Relaxed surfaces of Li3B3Be8Zn2O16 (P-4)

Miller indices refer to the conventional cell with roughly a = 4.0 Å, c = 14.6 Å. A slab's termination, or an adsorbate's site, needn't be the most stable one. Unless it was free, the lattice is the bulk crystal's, which may come from another functional.

A (110) slab (12 B, 32 Be, 12 Li, 64 O and 8 Zn atoms), relaxed in r2SCAN with the first 60 atoms held:
128
Lattice="5.7023 0 0 0 14.6883 0 0 0 24.4959" pbc="T T F"
O 5.483 4.734 9.959
Be 1.426 1.73 10.102
Be 4.277 1.744 10.102
Li 1.426 5.646 10.102
B 4.277 5.606 10.102
O 0.236 8.193 10.13
O 2.615 8.193 10.074
Li 4.277 9.043 10.102
B 1.426 9.082 10.102
Be 1.426 12.945 10.102
Be 4.277 12.958 10.102
O 3.07 4.734 10.245
O 5.693 0.878 10.322
O 2.885 12.073 10.286
O 4.305 6.495 11.291
O 1.568 9.954 11.308
B 0 0 11.527
Li 2.851 0 11.527
O 1.61 2.616 11.494
Zn 0 3.665 11.527
Be 2.851 3.7 11.527
Be 0 7.344 11.527
Be 2.851 7.344 11.527
Zn 0 11.023 11.527
Be 2.851 10.988 11.527
O 1.205 13.81 11.518
O 4.497 13.81 11.537
O 4.092 2.616 11.561
O 4.134 9.954 11.746
O 1.397 6.495 11.764
O 0.009 0.878 12.732
O 2.632 4.734 12.81
O 2.818 12.073 12.769
O 5.466 8.193 12.925
Be 1.426 1.744 12.953
Be 4.277 1.73 12.953
B 1.426 5.606 12.953
Li 4.277 5.646 12.953
O 3.087 8.193 12.981
Li 1.426 9.043 12.953
B 4.277 9.082 12.953
Be 4.277 12.945 12.953
Be 1.426 12.958 12.953
O 0.219 4.734 13.096
O 0.034 12.073 13.137
O 2.842 0.878 13.174
O 1.454 6.495 14.142
O 4.42 9.954 14.16
O 4.461 2.616 14.345
Li 0 0 14.379
B 2.851 0 14.379
O 1.241 2.616 14.412
Be 0 3.7 14.379
Zn 2.851 3.665 14.379
Be 0 7.344 14.379
Be 2.851 7.344 14.379
Be 0 10.988 14.379
Zn 2.851 11.023 14.379
O 1.646 13.81 14.388
O 4.056 13.81 14.369
Li 4.302 5.743 7.049
O 2.88 12.233 7.044
O 0.024 1.016 7.102
O 2.585 4.918 7.057
Li 1.398 8.994 7.163
O 5.46 8.165 7.342
O 0.198 4.697 7.371
O 3.104 8.347 7.418
O 0.064 12.173 7.362
Be 1.494 12.825 7.431
Be 4.29 12.784 7.441
O 2.855 0.89 7.477
Be 4.368 1.533 7.505
Be 1.357 1.578 7.534
B 1.383 5.367 7.507
B 4.339 8.876 7.617
O 1.411 6.505 8.382
O 4.464 10.053 8.388
Zn 2.891 3.739 8.556
Be 5.682 3.689 8.634
Be 0.056 11.041 8.598
Zn 2.831 11.035 8.579
Li 0.018 14.614 8.636
O 4.437 2.628 8.677
Be 2.837 7.336 8.661
Be 5.693 7.296 8.688
O 1.664 13.82 8.71
O 4.076 13.825 8.693
B 2.867 14.686 8.686
O 1.279 2.658 8.753
O 4.231 6.48 8.903
O 1.29 9.969 8.875
O 2.864 0.872 9.888
O 5.678 12.077 9.898
O 4.252 6.482 14.635
O 1.28 9.96 14.584
O 2.866 0.881 15.584
O 5.659 12.049 15.644
O 5.499 4.751 15.726
O 2.622 8.22 15.738
Be 4.28 1.723 15.816
Be 1.468 1.753 15.805
B 4.308 5.616 15.848
O 0.216 8.194 15.793
B 1.4 9.08 15.792
Be 1.436 12.918 15.823
Be 4.241 12.928 15.835
Li 1.441 5.584 15.88
Li 4.273 9.07 15.925
O 0.029 0.918 16.039
O 3.098 4.76 16
O 2.836 12.053 16.064
B 0.007 14.455 16.866
Be 2.956 3.502 16.968
O 4.324 6.543 17.042
Be 0.114 7.177 17.037
Be 2.788 7.191 17.019
O 1.506 9.918 17.005
Be 2.814 10.776 17.049
O 1.652 2.754 17.067
O 1.197 13.848 17.127
O 4.505 13.878 17.115
O 4.137 2.592 17.177
Zn 0.012 3.536 17.236
Zn 5.628 10.933 17.248
Li 2.859 0.057 17.359
O 1.452 6.637 17.472
O 4.046 10.113 17.53

A (104) slab (12 B, 32 Be, 12 Li, 64 O and 8 Zn atoms), relaxed in r2SCAN with the first 64 atoms held:
128
Lattice="4.0322 0 0 0 21.8147 0 0 0 23.8897" pbc="T T F"
O 1.195 1.899 9.745
B 2.016 3.134 9.823
O 1.171 10.155 9.824
Be 2.016 14.036 9.817
O 0.861 21.109 9.821
Be 2.016 0.473 9.895
Zn 2.016 5.932 9.901
O 0.854 7.462 9.926
B 2.016 11.381 9.895
O 0.901 15.264 9.897
Zn 2.016 16.829 9.89
O 1.062 4.277 9.961
Be 2.016 8.716 9.964
O 1.157 12.597 9.975
O 0.752 18.255 10.038
Li 2.016 19.654 9.997
O 2.97 3.165 10.974
O 3.131 14.001 11.047
O 2.875 11.347 11.113
Li 0 1.617 11.151
Be 0 4.417 11.232
Be 0 12.555 11.184
O 2.837 0.191 11.3
Be 0 7.234 11.331
Li 0 9.89 11.253
Be 0 15.362 11.273
O 3.28 16.844 11.323
B 0 18.136 11.325
Be 0 20.797 11.253
O 3.178 5.814 11.427
O 2.861 8.443 11.383
O 3.171 19.342 11.43
B 2.016 0.153 12.538
O 1.171 7.173 12.539
Be 2.016 11.055 12.532
O 0.861 18.128 12.536
O 1.195 20.732 12.46
Zn 2.016 2.951 12.616
O 0.854 4.481 12.641
B 2.016 8.399 12.61
O 0.901 12.283 12.612
Zn 2.016 13.848 12.605
Be 2.016 19.307 12.61
O 1.062 1.296 12.676
Be 2.016 5.735 12.679
O 1.157 9.615 12.69
Li 2.016 16.673 12.712
O 0.752 15.274 12.753
O 2.97 0.184 13.689
O 2.875 8.365 13.828
O 3.131 11.02 13.762
Be 0 1.436 13.947
Be 0 9.573 13.899
Li 0 20.45 13.866
Be 0 4.253 14.046
Li 0 6.909 13.968
Be 0 12.381 13.988
O 3.28 13.863 14.038
B 0 15.155 14.04
Be 0 17.816 13.968
O 2.837 19.024 14.015
O 3.178 2.833 14.142
O 2.861 5.462 14.098
O 3.171 16.361 14.145
O 1.531 4.898 6.951
O 1.41 13.07 7.049
Li 1.878 0.879 7.161
O 0.765 2.378 7.18
O 1.118 7.237 7.217
Zn 1.868 8.944 7.226
O 0.845 10.495 7.206
O 1.186 15.451 7.249
O 1.108 18.133 7.297
Zn 1.9 19.847 7.27
O 0.753 21.27 7.315
Be 1.821 3.394 7.373
B 1.928 6.086 7.383
Be 1.912 16.889 7.396
Be 1.824 11.647 7.454
B 1.868 14.271 7.461
Li 0.01 4.498 8.21
O 3.05 6.209 8.226
O 3.188 16.885 8.308
Li 0 12.841 8.437
O 2.919 14.299 8.393
Be 0.003 1.951 8.492
Be 0.008 7.431 8.52
Be 4.025 15.542 8.496
Be 0.058 18.359 8.527
O 3.316 19.777 8.516
O 2.822 3.204 8.586
O 3.183 8.816 8.627
Be 4.027 10.213 8.593
B 0.028 21.155 8.561
O 3.148 0.5 8.658
O 2.869 11.421 8.652
O 0.872 15.108 15.222
O 1.166 17.716 15.208
O 0.907 1.522 15.328
O 1.164 4.25 15.321
Be 1.971 8.078 15.335
O 0.905 9.369 15.29
B 2.006 18.951 15.319
B 2.029 5.411 15.398
Zn 2.101 10.834 15.393
O 0.866 12.273 15.395
Be 2.033 16.348 15.399
O 1.066 20.095 15.386
Be 2.039 2.768 15.493
O 1.112 6.733 15.456
Zn 2.002 21.778 15.479
Li 2.059 13.816 15.684
Be 3.801 6.764 16.348
O 2.906 18.999 16.433
Be 3.862 20.216 16.375
Be 3.834 1.334 16.499
O 2.928 5.537 16.498
O 3.085 8.191 16.508
Be 3.908 9.45 16.456
B 3.997 12.231 16.487
Be 3.889 14.902 16.484
O 2.914 2.5 16.744
O 2.837 15.915 16.683
O 3.484 21.652 16.716
O 3.482 10.955 16.818
Li 3.884 17.503 16.755
Li 3.927 3.994 16.851
O 3.565 13.391 16.965

A (103) slab (12 B, 32 Be, 12 Li, 64 O and 8 Zn atoms), relaxed in r2SCAN with the first 50 atoms held:
128
Lattice="4.0322 0 0 0 19.0282 0 0 0 27.1133" pbc="T T F"
Be 0 3.106 11.222
B 2.016 12.62 11.222
O 1.171 11.396 11.327
O 3.171 1.691 11.605
B 0 0.482 11.674
Be 2.016 9.992 11.67
O 0.854 8.746 11.811
O 3.28 18.231 11.856
Zn 2.016 7.228 12.005
O 3.131 15.378 11.988
Be 0 16.758 12.018
B 2.016 4.448 12.327
O 1.062 5.599 12.301
Be 0 13.966 12.331
O 1.195 3.214 12.426
O 2.875 12.76 12.433
Be 2.016 1.824 12.779
Li 0 11.338 12.779
O 0.861 0.647 12.873
O 2.861 9.925 13.114
Be 0 8.721 13.235
Li 2.016 18.26 13.255
O 2.97 4.642 13.462
Be 0 5.919 13.539
O 3.178 7.329 13.532
O 0.752 16.881 13.495
Zn 2.016 15.449 13.552
O 0.901 13.9 13.782
Li 0 3.135 13.858
Be 2.016 12.674 13.879
O 2.837 1.745 14.21
O 1.157 11.272 14.24
Be 0 0.543 14.335
B 2.016 10.057 14.335
O 1.171 8.833 14.44
O 3.171 18.156 14.718
Be 2.016 7.429 14.783
B 0 16.947 14.786
O 0.854 6.183 14.924
O 3.28 15.668 14.969
Zn 2.016 4.664 15.118
O 3.131 12.815 15.101
Be 0 14.194 15.131
B 2.016 1.884 15.44
O 1.062 3.035 15.413
Be 0 11.402 15.443
O 1.195 0.65 15.539
O 2.875 10.197 15.545
Li 0 8.775 15.891
Be 2.016 18.289 15.891
O 0.799 3.275 7.299
Li 1.898 4.909 7.283
Zn 1.823 1.729 7.372
O 1.148 19.019 7.665
O 2.776 6.724 7.95
O 1.212 16.324 8.031
Be 1.924 17.762 7.964
O 1.442 13.928 8.169
B 1.897 15.17 8.421
B 0.014 3.124 8.513
O 3.337 1.769 8.554
O 3.105 4.258 8.558
Be 3.761 5.726 8.56
O 0.854 11.384 8.686
Be 0.057 0.318 8.825
Be 1.834 12.547 8.777
Zn 1.853 9.805 8.891
O 3.203 17.9 8.865
B 1.988 7.022 9.112
O 1.059 8.15 9.113
Be 0.008 16.553 9.241
O 1.111 5.746 9.312
O 2.947 15.338 9.33
Li 4.028 13.847 9.529
Be 1.949 4.353 9.724
O 0.828 3.182 9.775
O 2.875 12.486 9.991
Li 2.053 1.802 10.111
Be 4.025 11.254 10.09
O 2.952 7.181 10.304
O 3.173 9.88 10.315
O 0.739 0.425 10.362
Be 4.022 8.448 10.366
Zn 2.028 18.073 10.473
O 0.933 16.472 10.655
Li 4.002 5.728 10.875
Be 2.01 15.234 10.862
O 2.825 4.305 11.088
O 1.155 13.839 11.077
O 0.874 17.1 15.96
O 2.829 7.379 16.199
Li 2.04 15.683 16.325
Be 4.027 6.165 16.395
O 2.942 2.066 16.589
Be 4.03 3.362 16.647
O 3.212 4.768 16.584
O 0.776 14.328 16.555
O 0.904 11.372 16.842
Zn 2.047 12.931 16.779
Li 0.016 0.622 16.993
Be 1.968 10.132 17.069
O 2.862 18.18 17.308
O 1.115 8.768 17.394
Be 4.031 17.016 17.424
B 2.013 7.507 17.509
O 1.166 6.298 17.611
O 3.224 15.595 17.871
O 0.898 3.599 18.003
Be 2.03 4.892 17.98
Be 3.88 11.61 17.98
B 0.092 14.322 17.976
O 3.393 13.073 18.122
O 3.087 10.335 18.214
Be 3.794 8.942 18.263
Zn 2.009 2.109 18.396
O 1.127 0.388 18.569
O 2.934 7.722 18.578
Be 1.891 15.65 18.64
O 1.207 17.058 18.618
B 2.061 18.282 18.601
O 1.011 14.525 19.012
Be 3.84 3.563 19.189
Li 3.912 6.272 19.16
O 2.91 4.737 19.251
Be 3.9 0.615 19.514
O 3.508 2.084 19.621
O 2.98 18.378 19.714
Li 4.009 16.863 19.979
